Relaxed structures: R3m MoS2(0001) on F-43m InAs(110)

12 cells of MoS2(0001) on 4 of InAs(110), with [1-210] along [001]; the film is strained by +4.3% and −4.2% in the plane and +0.5% along its normal. The learned potential PET-MAD placed the film on the substrate, for up to three pairs of terminations. DFT then relaxed up to 6 Å on each side of the interface, with the rest of the substrate held and the rest of the film rigid, and the same atoms of each slab alone.

The interface (44 As, 44 In, 48 Mo and 96 S atoms), relaxed in r2SCAN+rVV10:
232
Lattice="0 6.0877 0 -17.2187 0 0 0 0 60.48" pbc="T T F"
As -15.061 1.722 6.897
As -10.756 1.722 6.897
As -6.452 1.722 6.897
As -2.147 1.722 6.897
In -17.216 0.433 7.629
In -12.911 0.433 7.629
In -8.607 0.433 7.629
In -4.302 0.433 7.629
In -15.057 3.034 9.208
In -10.752 3.034 9.208
In -6.447 3.034 9.208
In -2.143 3.034 9.208
As -17.21 4.554 9.331
As -12.905 4.554 9.331
As -8.6 4.554 9.331
As -4.296 4.554 9.331
As -15.062 1.553 11.424
As -10.758 1.553 11.424
As -6.453 1.553 11.424
As -2.148 1.553 11.424
In -17.215 0.021 11.483
In -12.911 0.021 11.483
In -8.606 0.021 11.483
In -4.301 0.021 11.483
In -15.066 3.044 13.6
In -10.762 3.044 13.6
In -6.457 3.044 13.6
In -2.152 3.044 13.6
As -12.914 4.566 13.6
As -8.609 4.566 13.6
As -4.305 4.566 13.6
As 0 4.566 13.6
In -12.914 0 15.753
In -8.609 0 15.753
In -4.305 0 15.753
In 0 0 15.753
As -15.066 1.522 15.753
As -10.762 1.522 15.753
As -6.457 1.522 15.753
As -2.152 1.522 15.753
In -15.066 3.044 17.905
In -10.762 3.044 17.905
In -6.457 3.044 17.905
In -2.152 3.044 17.905
As -12.914 4.566 17.905
As -8.609 4.566 17.905
As -4.305 4.566 17.905
As 0 4.566 17.905
In -12.914 0 20.057
In -8.609 0 20.057
In -4.305 0 20.057
In 0 0 20.057
As -15.066 1.522 20.057
As -10.762 1.522 20.057
As -6.457 1.522 20.057
As -2.152 1.522 20.057
In -15.066 3.044 22.209
In -10.762 3.044 22.209
In -6.457 3.044 22.209
In -2.152 3.044 22.209
As -12.914 4.566 22.209
As -8.609 4.566 22.209
As -4.305 4.566 22.209
As 0 4.566 22.209
In -12.921 0.016 24.337
In -8.605 0.012 24.338
In -4.304 0.012 24.337
In -0.002 0.006 24.342
As -15.07 1.543 24.377
As -10.762 1.536 24.361
As -6.458 1.542 24.377
As -2.151 1.538 24.374
In -10.768 3.032 26.549
As -4.308 4.52 26.466
As 0.001 4.53 26.484
As -12.916 4.565 26.492
As -8.614 4.562 26.494
In -15.056 3.017 26.589
In -6.472 3.016 26.59
In -2.152 2.999 26.596
In -17.211 0.391 28.211
In -12.912 0.427 28.228
In -8.617 0.433 28.221
In -4.321 0.373 28.192
As -15.072 1.721 28.899
As -6.446 1.711 28.893
As -2.167 1.666 28.883
As -10.767 1.766 28.866
S -16.326 4.348 31.946
S -4.833 4.35 31.947
S -13.442 5.866 31.946
S -16.342 1.305 31.968
S -10.574 1.289 31.997
S -4.829 1.305 31.962
S -13.442 2.824 31.951
S -7.724 2.825 31.957
S -1.964 2.842 31.985
S -10.573 4.342 31.961
S -7.72 5.866 31.951
S -1.965 5.87 31.97
Mo -12.47 1.301 33.513
Mo -6.733 1.305 33.501
Mo -0.999 1.311 33.529
Mo -15.341 2.826 33.501
Mo -9.603 2.819 33.528
Mo -3.858 2.83 33.516
Mo -12.468 4.343 33.511
Mo -6.731 4.344 33.503
Mo -0.988 4.353 33.534
Mo -15.343 5.87 33.502
Mo -9.601 5.861 33.534
Mo -3.86 5.87 33.517
S -16.314 1.306 35.062
S -10.585 1.297 35.082
S -4.846 1.306 35.06
S -13.454 2.823 35.058
S -7.704 2.823 35.062
S -1.975 2.832 35.083
S -16.306 4.348 35.062
S -10.585 4.339 35.076
S -4.846 4.349 35.061
S -13.454 5.866 35.056
S -7.699 5.867 35.06
S -1.975 5.875 35.079
S -14.519 1.304 38.149
S -8.779 1.304 38.149
S -3.04 1.304 38.149
S -11.649 2.825 38.149
S -5.91 2.825 38.149
S -0.17 2.825 38.149
S -14.519 4.347 38.149
S -8.779 4.347 38.149
S -3.04 4.347 38.149
S -11.649 5.869 38.149
S -5.91 5.869 38.149
S -0.17 5.869 38.149
Mo -16.41 1.304 39.705
Mo -10.671 1.304 39.705
Mo -4.931 1.304 39.705
Mo -13.541 2.826 39.705
Mo -7.801 2.826 39.705
Mo -2.062 2.826 39.705
Mo -16.41 4.348 39.705
Mo -10.671 4.348 39.705
Mo -4.931 4.348 39.705
Mo -13.541 5.87 39.705
Mo -7.801 5.87 39.705
Mo -2.062 5.87 39.705
S -14.516 1.304 41.261
S -8.776 1.304 41.261
S -3.036 1.304 41.261
S -11.646 2.826 41.261
S -5.906 2.826 41.261
S -0.167 2.826 41.261
S -14.516 4.348 41.261
S -8.776 4.348 41.261
S -3.036 4.348 41.261
S -11.646 5.869 41.261
S -5.906 5.869 41.261
S -0.167 5.869 41.261
S -12.606 1.304 44.384
S -6.866 1.304 44.384
S -1.127 1.304 44.384
S -15.476 2.825 44.384
S -9.736 2.825 44.384
S -3.996 2.825 44.384
S -12.606 4.347 44.384
S -6.866 4.347 44.384
S -1.127 4.347 44.384
S -15.476 5.869 44.384
S -9.736 5.869 44.384
S -3.996 5.869 44.384
Mo -14.497 1.304 45.939
Mo -8.758 1.304 45.939
Mo -3.018 1.304 45.939
Mo -11.628 2.826 45.939
Mo -5.888 2.826 45.939
Mo -0.148 2.826 45.939
Mo -14.497 4.348 45.939
Mo -8.758 4.348 45.939
Mo -3.018 4.348 45.939
Mo -11.628 5.87 45.939
Mo -5.888 5.87 45.939
Mo -0.148 5.87 45.939
S -12.602 1.304 47.495
S -6.863 1.304 47.495
S -1.123 1.304 47.495
S -15.472 2.826 47.495
S -9.732 2.826 47.495
S -3.993 2.826 47.495
S -12.602 4.348 47.495
S -6.863 4.348 47.495
S -1.123 4.348 47.495
S -15.472 5.869 47.495
S -9.732 5.869 47.495
S -3.993 5.869 47.495
S -16.513 1.308 50.532
S -10.773 1.308 50.532
S -5.034 1.308 50.532
S -13.643 2.83 50.532
S -7.903 2.83 50.532
S -2.164 2.83 50.532
S -16.513 4.352 50.532
S -10.773 4.352 50.532
S -5.034 4.352 50.532
S -13.643 5.874 50.532
S -7.903 5.874 50.532
S -2.164 5.874 50.532
Mo -12.665 1.307 52.086
Mo -6.925 1.307 52.086
Mo -1.186 1.307 52.086
Mo -15.535 2.829 52.086
Mo -9.795 2.829 52.086
Mo -4.056 2.829 52.086
Mo -12.665 4.351 52.086
Mo -6.925 4.351 52.086
Mo -1.186 4.351 52.086
Mo -15.535 5.873 52.086
Mo -9.795 5.873 52.086
Mo -4.056 5.873 52.086
S -16.509 1.308 53.642
S -10.77 1.308 53.642
S -5.03 1.308 53.642
S -13.64 2.829 53.642
S -7.9 2.829 53.642
S -2.16 2.829 53.642
S -16.509 4.351 53.642
S -10.77 4.351 53.642
S -5.03 4.351 53.642
S -13.64 5.873 53.642
S -7.9 5.873 53.642
S -2.16 5.873 53.642

The strained slab of R3m MoS2(0001) alone (48 Mo and 96 S atoms), relaxed in r2SCAN+rVV10:
144
Lattice="0 6.0877 0 -17.2187 0 0 0 0 35.84" pbc="T T F"
S -16.308 1.294 7.085
S -10.569 1.294 7.086
S -4.828 1.294 7.086
S -13.438 2.816 7.085
S -7.699 2.817 7.086
S -1.959 2.816 7.086
S -16.308 4.338 7.085
S -10.568 4.338 7.086
S -4.829 4.338 7.086
S -13.438 5.86 7.085
S -7.699 5.86 7.086
S -1.959 5.86 7.086
Mo -12.46 1.294 8.638
Mo -6.72 1.294 8.638
Mo -0.981 1.294 8.638
Mo -15.33 2.816 8.638
Mo -9.591 2.816 8.638
Mo -3.851 2.816 8.638
Mo -12.46 4.338 8.638
Mo -6.721 4.338 8.638
Mo -0.981 4.338 8.638
Mo -15.33 5.86 8.638
Mo -9.591 5.86 8.638
Mo -3.851 5.86 8.638
S -16.308 1.294 10.19
S -10.569 1.294 10.189
S -4.829 1.294 10.189
S -13.438 2.816 10.19
S -7.699 2.816 10.189
S -1.959 2.816 10.19
S -16.308 4.338 10.19
S -10.569 4.338 10.189
S -4.829 4.338 10.19
S -13.438 5.86 10.19
S -7.699 5.861 10.189
S -1.959 5.86 10.19
S -14.473 1.3 13.251
S -8.733 1.3 13.251
S -2.993 1.3 13.251
S -11.603 2.822 13.251
S -5.863 2.822 13.251
S -0.124 2.822 13.251
S -14.473 4.344 13.251
S -8.733 4.344 13.251
S -2.993 4.344 13.251
S -11.603 5.866 13.251
S -5.863 5.866 13.251
S -0.124 5.866 13.251
Mo -16.364 1.3 14.806
Mo -10.624 1.3 14.806
Mo -4.885 1.3 14.806
Mo -13.494 2.822 14.806
Mo -7.755 2.822 14.806
Mo -2.015 2.822 14.806
Mo -16.364 4.344 14.806
Mo -10.624 4.344 14.806
Mo -4.885 4.344 14.806
Mo -13.494 5.866 14.806
Mo -7.755 5.866 14.806
Mo -2.015 5.866 14.806
S -14.469 1.3 16.362
S -8.729 1.3 16.362
S -2.99 1.3 16.362
S -11.599 2.822 16.362
S -5.86 2.822 16.362
S -0.12 2.822 16.362
S -14.469 4.344 16.362
S -8.729 4.344 16.362
S -2.99 4.344 16.362
S -11.599 5.866 16.362
S -5.86 5.866 16.362
S -0.12 5.866 16.362
S -12.559 1.3 19.486
S -6.82 1.3 19.486
S -1.08 1.3 19.486
S -15.429 2.822 19.486
S -9.69 2.822 19.486
S -3.95 2.822 19.486
S -12.559 4.344 19.486
S -6.82 4.344 19.486
S -1.08 4.344 19.486
S -15.429 5.866 19.486
S -9.69 5.866 19.486
S -3.95 5.866 19.486
Mo -14.451 1.3 21.041
Mo -8.711 1.3 21.041
Mo -2.972 1.3 21.041
Mo -11.581 2.822 21.041
Mo -5.842 2.822 21.041
Mo -0.102 2.822 21.041
Mo -14.451 4.344 21.041
Mo -8.711 4.344 21.041
Mo -2.972 4.344 21.041
Mo -11.581 5.866 21.041
Mo -5.842 5.866 21.041
Mo -0.102 5.866 21.041
S -12.556 1.3 22.597
S -6.816 1.3 22.597
S -1.077 1.3 22.597
S -15.426 2.822 22.597
S -9.686 2.822 22.597
S -3.946 2.822 22.597
S -12.556 4.344 22.597
S -6.816 4.344 22.597
S -1.077 4.344 22.597
S -15.426 5.866 22.597
S -9.686 5.866 22.597
S -3.946 5.866 22.597
S -16.466 1.305 25.633
S -10.727 1.305 25.633
S -4.987 1.305 25.633
S -13.596 2.826 25.633
S -7.857 2.826 25.633
S -2.117 2.826 25.633
S -16.466 4.348 25.633
S -10.727 4.348 25.633
S -4.987 4.348 25.633
S -13.596 5.87 25.633
S -7.857 5.87 25.633
S -2.117 5.87 25.633
Mo -12.618 1.304 27.188
Mo -6.879 1.304 27.188
Mo -1.139 1.304 27.188
Mo -15.488 2.826 27.188
Mo -9.749 2.826 27.188
Mo -4.009 2.826 27.188
Mo -12.618 4.348 27.188
Mo -6.879 4.348 27.188
Mo -1.139 4.348 27.188
Mo -15.488 5.87 27.188
Mo -9.749 5.87 27.188
Mo -4.009 5.87 27.188
S -16.463 1.304 28.743
S -10.723 1.304 28.743
S -4.984 1.304 28.743
S -13.593 2.826 28.743
S -7.854 2.826 28.743
S -2.114 2.826 28.743
S -16.463 4.348 28.743
S -10.723 4.348 28.743
S -4.984 4.348 28.743
S -13.593 5.87 28.743
S -7.854 5.87 28.743
S -2.114 5.87 28.743
